Monoclinic In2ScAsS3 from first principles

In2ScAsS3 was derived from Ga2AlAsSe3 (Cm; itself a constructed crystal) by replacing Se by S, then replacing Al by Sc, then replacing Ga by In.

How was it computed?
Our DFT code relaxed the cell in r2SCAN, with our DFT code's soft PAW datasets, plane waves to 500 eV, Gaussian smearing of 0.02 eV. That geometry also served for G0W0@r2SCAN (VASP). A copy was also relaxed with PBEsol (our DFT code).

Computing times, on virtual CPUs of a shared AMD EPYC server
Method | k-points | One run
r2SCAN (our DFT code) | 7×7×4 | 1.8 min on 1 CPU
PBEsol (our DFT code) | 7×7×4 | 59 s on 1 CPU
SCAN+rVV10 (VASP) | 7×7×4 | not given
HSE06 (our DFT code) | 4×4×2 | 53 s on 1 CPU
DSH (our DFT code) | 4×4×2 | 83 s on 1 CPU
G0W0@r2SCAN (VASP) | 4×4×2 | not given
evGW@r2SCAN (VASP) | 3×3×2 | not given
One run is the wall time to compute the 7-atom cell from scratch, at fixed geometry with those k-points, plus any analysis of its bands, orbitals and charges, which differs between methods. One run of DSH (our DFT code) leaves out the run for its permittivity.

The G0W0@r2SCAN gap is rough, as its basis and k-mesh aren't fully converged. The formation energy's elemental references include the S8 molecule.

Where are the atoms?
data_In2ScAsS3
_symmetry_space_group_name_H-M 'Cm'
_symmetry_Int_Tables_number 8
_cell_length_a 14.068
_cell_length_b 4.113
_cell_length_c 7.044
_cell_angle_alpha 90
_cell_angle_beta 99.65
_cell_angle_gamma 90
loop_
_atom_site_label
_atom_site_fract_x
_atom_site_fract_y
_atom_site_fract_z
Sc1 0.7751 0 0.2427
In1 0.9935 0 0.9941
In2 0.5076 0 0.4902
As1 0.581 0 0.1762
S1 0.8194 0 0.9366
S2 0.3268 0 0.4348
S3 0.0638 0 0.6842

What does the calculation predict?
Property | r2SCAN | G0W0@r2SCAN | PBEsol
Band gap (eV) | 1.30 | 1.94 | 0.89
Formation energy (eV/atom) | −0.971 | n/a | −0.743
Volume per atom (Å³) | 28.70 | n/a | 28.00
Mean static permittivity | 10.0 | n/a | n/a
Bulk modulus (GPa) | n/a | n/a | 22

In r2SCAN the gap is direct; the valence edge is mainly As p and S p. evGW@r2SCAN tends to overestimate gaps. The self-consistent evGW@r2SCAN in the program VASP gives a band gap of 2.27 eV.

What is known of its stability?
At 0 K, r2SCAN finds no imaginary vibration at the zone centre.